Relaxed surfaces of NaSr7Ir4Nb4O24 (R3)

Miller indices refer to the conventional cell with roughly a = 11.3 Å, c = 13.6 Å. A slab's termination, or an adsorbate's site, needn't be the most stable one. Unless it was free, the lattice is the bulk crystal's, which may come from another functional.

A (10-11) slab (8 Ir, 2 Na, 8 Nb, 48 O and 14 Sr atoms, net moment 3.4 μB), relaxed in r2SCAN with the first 40 atoms held:
80
Lattice="7.9365 0 0 -0.0569 7.9363 0 0 0 29.4783" pbc="T T F"
O 7.681 0.07 11.658
Sr 1.878 1.885 11.693
Sr 5.838 1.879 11.678
O 0.042 3.702 11.709
O 3.68 4.035 11.667
Sr 1.837 5.842 11.687
Sr 5.815 5.857 11.693
O 3.973 7.666 11.714
O 1.885 0.009 13.473
O 4.018 1.851 13.491
O 5.836 4.015 13.502
O 0.015 5.809 13.517
Nb 7.82 3.824 13.694
Ir 3.826 3.851 13.675
Nb 3.768 7.843 13.698
Ir 7.76 7.816 13.666
O 7.609 1.882 13.794
O 1.822 3.691 13.839
O 3.644 5.858 13.84
O 5.752 7.666 13.842
O 3.678 0.038 15.636
O 7.598 4.016 15.636
Na 1.847 1.86 15.661
Sr 5.816 1.863 15.657
O 3.993 3.695 15.677
Sr 1.814 5.829 15.663
Sr 5.771 5.823 15.651
O 7.875 7.609 15.67
O 5.831 0.027 17.474
O 0.012 1.822 17.479
O 1.835 4.007 17.496
O 3.952 5.789 17.481
Nb 3.777 3.804 17.619
Ir 7.769 3.825 17.637
Ir 3.767 7.796 17.64
Nb 7.759 7.819 17.611
O 3.667 1.861 17.82
O 5.76 3.665 17.807
O 7.581 5.834 17.8
O 1.765 7.611 17.816
O 4.111 3.868 7.728
O 7.571 4.1 7.682
O 7.855 7.583 7.722
O 3.753 7.831 7.655
Sr 1.852 5.957 7.839
Sr 5.901 2.065 7.874
Sr 5.842 5.915 7.864
Na 2.096 1.662 8.007
O 5.889 0.132 9.546
O 0.106 1.884 9.483
O 1.883 4.099 9.518
Nb 3.82 3.88 9.628
O 4.035 5.848 9.613
Nb 7.802 7.883 9.625
Ir 7.819 3.891 9.654
Ir 3.837 7.838 9.661
O 3.701 1.918 9.773
O 1.82 7.631 9.8
O 5.819 3.687 9.878
O 7.59 5.89 9.875
O 7.619 0.059 19.639
O -0.019 3.643 19.649
O 3.649 4.004 19.558
O 3.924 7.614 19.649
Sr 1.858 1.817 19.741
Sr 5.739 1.841 19.733
Sr 1.806 5.744 19.715
Sr 5.737 5.717 19.719
Nb 7.794 3.752 21.532
O 7.76 5.728 21.47
O 1.828 7.748 21.468
Nb 3.8 7.717 21.531
O 3.814 1.775 21.584
O 5.807 3.789 21.589
Ir 7.735 7.751 21.565
O 7.773 1.837 21.684
O 5.719 7.746 21.678
O 1.793 3.781 21.766
Ir 3.797 3.783 21.763
O 3.774 5.788 21.774

A (10-11) slab (8 Ir, 2 Na, 8 Nb, 48 O and 14 Sr atoms, net moment 3.4 μB), relaxed in r2SCAN with the first 40 atoms held:
80
Lattice="7.9365 0 0 -0.0569 7.9363 0 0 0 29.476" pbc="T T F"
O 1.942 0.067 11.636
O 4.075 1.909 11.653
O 5.893 4.073 11.665
O 0.072 5.866 11.679
Ir 3.883 3.908 11.838
Ir 7.817 7.874 11.829
Nb 7.877 3.882 11.856
Nb 3.825 7.901 11.86
O 7.666 1.94 11.957
O 1.879 3.748 12.001
O 3.701 5.915 12.003
O 5.808 7.723 12.005
O 3.735 0.096 13.799
Na 1.904 1.918 13.823
Sr 5.873 1.92 13.819
O 4.05 3.753 13.84
O 7.655 4.073 13.799
Sr 1.871 5.886 13.826
Sr 5.828 5.88 13.813
O -0.004 7.666 13.832
O 5.888 0.084 15.636
O 0.069 1.88 15.641
O 4.009 5.846 15.643
O 1.892 4.064 15.659
Nb 3.834 3.862 15.781
Ir 7.826 3.882 15.8
Ir 3.824 7.854 15.803
Nb 7.816 7.876 15.773
O 3.724 1.918 15.983
O 5.817 3.722 15.97
O 7.638 5.891 15.963
O 1.822 7.668 15.979
O 7.681 0.07 17.756
Sr 1.878 1.885 17.792
Sr 5.838 1.879 17.776
O 0.042 3.702 17.808
O 3.68 4.035 17.765
Sr 1.837 5.842 17.786
Sr 5.815 5.857 17.792
O 3.973 7.666 17.812
O 7.875 1.944 7.705
Ir 7.853 3.949 7.709
O 1.92 3.95 7.702
O 3.876 5.895 7.794
O 5.874 7.923 7.789
Nb 7.85 0.011 7.939
O 5.843 3.944 7.89
Nb 3.853 3.979 7.944
O 7.836 5.957 7.882
Ir 3.857 7.916 7.907
O 3.888 2.004 8.002
O 1.829 7.92 8.004
Sr 5.916 2.013 9.731
Sr 1.853 5.915 9.731
O 7.724 0.11 9.82
Sr 1.907 1.983 9.768
O 3.728 4.084 9.826
Sr 5.912 5.892 9.757
O 4.043 7.683 9.834
O 0.083 3.753 9.913
O 5.839 4.054 19.613
O 0.062 5.814 19.615
O 1.892 0.049 19.682
O 4.061 1.86 19.656
Ir 3.833 3.874 19.823
Nb 3.789 7.834 19.843
Ir 7.754 7.814 19.808
Nb 7.824 3.817 19.853
O 3.603 5.867 19.918
O 5.763 7.629 19.87
O 7.572 1.881 19.951
O 1.832 3.669 19.984
Na 1.767 1.662 21.465
Sr 5.667 1.952 21.632
Sr 5.783 5.816 21.604
Sr 1.721 5.873 21.611
O 7.601 4.085 21.743
O 4.092 3.875 21.815
O 7.819 7.589 21.799
O 3.786 7.928 21.761

A (11-20) slab (8 Ir, 2 Na, 8 Nb, 48 O and 14 Sr atoms, net moment 7.9 μB), relaxed in r2SCAN with the first 32 atoms held:
80
Lattice="7.9365 0 0 -0.1138 11.1831 0 0 0 26.4892" pbc="T T F"
O 5.945 2.798 11.609
O 5.893 8.381 11.613
Sr 1.985 0.009 11.848
Nb -0.006 2.794 11.808
Ir 3.937 2.798 11.845
Sr 5.895 5.581 11.843
Sr 5.828 11.179 11.844
Sr 1.935 5.596 11.85
Nb -0.06 8.382 11.883
Ir 3.883 8.388 11.851
O 1.936 2.793 12.101
O 1.879 8.392 12.08
O 7.738 4.293 13.113
O 4.075 6.848 13.14
O 7.655 9.896 13.116
O 4.123 1.271 13.157
O 7.666 7.086 13.332
O 7.752 1.529 13.35
O 4.087 4.093 13.394
O 4.05 9.699 13.372
O 2.006 0.026 14.433
O 1.942 5.538 14.435
Sr 1.951 2.788 14.67
Sr 5.929 2.803 14.663
Nb 3.882 5.625 14.666
Ir 7.874 5.584 14.663
Na 1.904 8.395 14.663
Sr 5.873 8.393 14.658
Ir -0.11 11.182 14.661
Nb 3.834 11.154 14.663
O 5.931 0.006 14.894
O 5.865 5.603 14.894
O 7.885 1.478 7.757
O 7.786 7.119 7.876
O 3.993 3.796 8.054
O 3.948 9.464 8.083
Na 1.957 2.639 8.766
O 1.979 5.619 8.784
Ir -0.042 5.569 8.888
O 1.907 11.175 8.857
Ir 0.023 0.127 8.968
Sr 6.025 2.733 8.982
Sr 1.824 8.271 8.983
O 5.915 0.124 9.115
Nb 3.861 5.294 9.077
O 5.849 5.583 9.11
Sr 5.936 8.283 9.068
Nb 3.82 10.996 9.115
O 3.835 1.531 10.222
O 0.106 3.945 10.197
O 3.773 7.123 10.185
O 0.032 9.61 10.252
O 3.8 4.424 10.713
O 0.078 6.821 10.696
O 3.76 10.029 10.713
O 0.053 1.068 10.751
O 0.104 9.523 15.742
O 3.828 1.57 15.797
O 0.076 3.962 15.812
O 3.719 7.168 15.786
O 0.112 1.276 16.329
O 3.801 4.397 16.315
O 3.754 10.003 16.314
O 0.016 6.821 16.355
O 5.972 2.789 17.439
Nb -0.003 3.062 17.434
O 5.918 8.398 17.356
Nb -0.022 8.644 17.354
Sr 5.86 0.108 17.477
Sr 5.814 5.719 17.481
Sr 2.018 5.78 17.54
Sr 2.072 0.142 17.551
Ir 3.937 2.816 17.642
Ir 3.887 8.414 17.62
O 1.908 2.816 17.718
O 1.857 8.4 17.761
O 7.847 4.592 18.448
O 7.779 10.183 18.377
O 4.009 1.295 18.691
O 3.982 6.896 18.673

A (2-1-13) slab (12 Ir, 3 Na, 12 Nb, 72 O and 21 Sr atoms, net moment 10.8 μB), relaxed in r2SCAN with the first 48 atoms held:
120
Lattice="7.9365 0 0 -0.0569 17.7974 0 0 0 26.0052" pbc="T T F"
O 4.018 5.354 11.062
O 0.012 14.243 11.079
Sr 1.871 0.842 11.241
Sr 5.828 0.842 11.227
Sr 1.837 9.73 11.227
Sr 5.815 9.741 11.239
O 7.609 5.246 11.347
O 3.667 14.126 11.403
O -0.004 2.432 12.04
O 5.836 7.286 12.037
Nb 7.82 7.029 12.123
Ir 3.826 7.062 12.119
O 3.973 11.351 12.064
Nb 3.777 15.955 12.089
Ir 7.769 15.965 12.115
O 1.835 16.191 12.069
O 3.678 2.775 12.174
O 1.822 6.845 12.194
O 7.624 11.681 12.166
O 5.76 15.746 12.195
O 0.015 8.884 12.85
O 3.952 17.793 12.85
Na 1.847 4.394 13.008
Sr 5.816 4.398 13.006
Sr 1.821 13.289 13.007
Sr 5.781 13.291 12.99
O 3.644 8.784 13.161
O 7.581 17.691 13.156
O 5.831 1.945 13.813
O 3.993 6.029 13.841
O 1.828 10.817 13.764
O -0.015 14.908 13.831
Ir 3.824 1.721 13.888
Nb 7.816 1.755 13.872
O 7.598 6.335 13.947
Nb 3.768 10.625 13.919
Ir 7.76 10.615 13.879
O 3.623 15.226 13.942
O 1.822 1.476 13.963
O 5.752 10.401 13.969
O 0.012 3.55 14.618
O 3.961 12.457 14.601
Sr 1.814 7.945 14.78
Sr 5.771 7.945 14.766
Sr 1.78 16.833 14.766
Sr 5.758 16.845 14.778
O 3.667 3.432 14.942
O 7.552 12.35 14.886
O 7.339 16.452 7.566
O 3.561 7.409 7.704
Sr 1.955 11.849 7.939
Sr 5.874 2.838 7.965
O 4.107 4.522 8.61
O 7.543 4.623 8.599
O 0.159 13.488 8.578
Nb 3.84 8.862 8.749
O 1.843 9.369 8.721
O 3.628 13.524 8.664
Nb 7.805 17.733 8.742
O 5.769 0.472 8.792
O 7.6 10.966 8.768
O 3.578 2.025 8.881
Sr 1.778 5.899 8.902
O 5.824 8.731 8.895
Ir 7.8 9.127 8.942
Sr 5.763 14.917 8.931
O 1.795 17.56 8.91
Ir 3.816 0.182 8.989
O 0.019 1.868 9.157
O 4 10.8 9.195
Sr 5.83 6.178 9.431
Na 1.934 15.071 9.446
O 0.104 7.517 10.012
O 4.017 16.383 10.067
Nb 7.765 12.621 10.181
Ir 7.785 3.546 10.28
Nb 3.745 3.661 10.267
O 1.838 3.776 10.258
Ir 3.826 12.464 10.286
O 5.823 12.706 10.267
O 5.755 3.238 10.403
O 1.79 12.12 10.388
O 7.522 17.007 10.427
O 3.654 8.17 10.455
O 4.009 0.626 15.554
O -0.012 9.551 15.591
O 5.828 14.473 15.59
O 5.781 4.995 15.728
Ir 7.781 5.223 15.736
O 1.873 5.548 15.662
O 1.822 13.895 15.718
Ir 3.811 14.135 15.718
Nb 3.839 5.117 15.769
Nb 7.834 13.963 15.819
O 3.549 10.151 15.915
O 7.563 1.294 15.983
Sr 1.81 2.607 16.533
Sr 5.781 11.412 16.573
O 3.633 15.788 16.876
O 7.57 6.799 17.011
Ir 3.779 8.551 17.01
O 5.73 8.92 16.986
Na 2.146 11.824 16.966
Ir 7.752 17.482 17.036
O 1.846 0.074 17.094
Sr 5.854 2.877 17.113
O 3.993 6.718 17.198
O 0.036 15.635 17.171
O 1.807 8.305 17.255
Nb 7.749 8.726 17.288
O 4.128 13.083 17.326
O 5.785 17.239 17.254
Nb 3.76 17.723 17.258
O 0.097 4.116 17.397
O 3.523 4.22 17.409
O 7.387 13.124 17.407
Sr 1.732 5.891 18.112
Sr 5.693 14.831 18.075
O 4.128 1.335 18.349
O 7.758 9.806 18.684
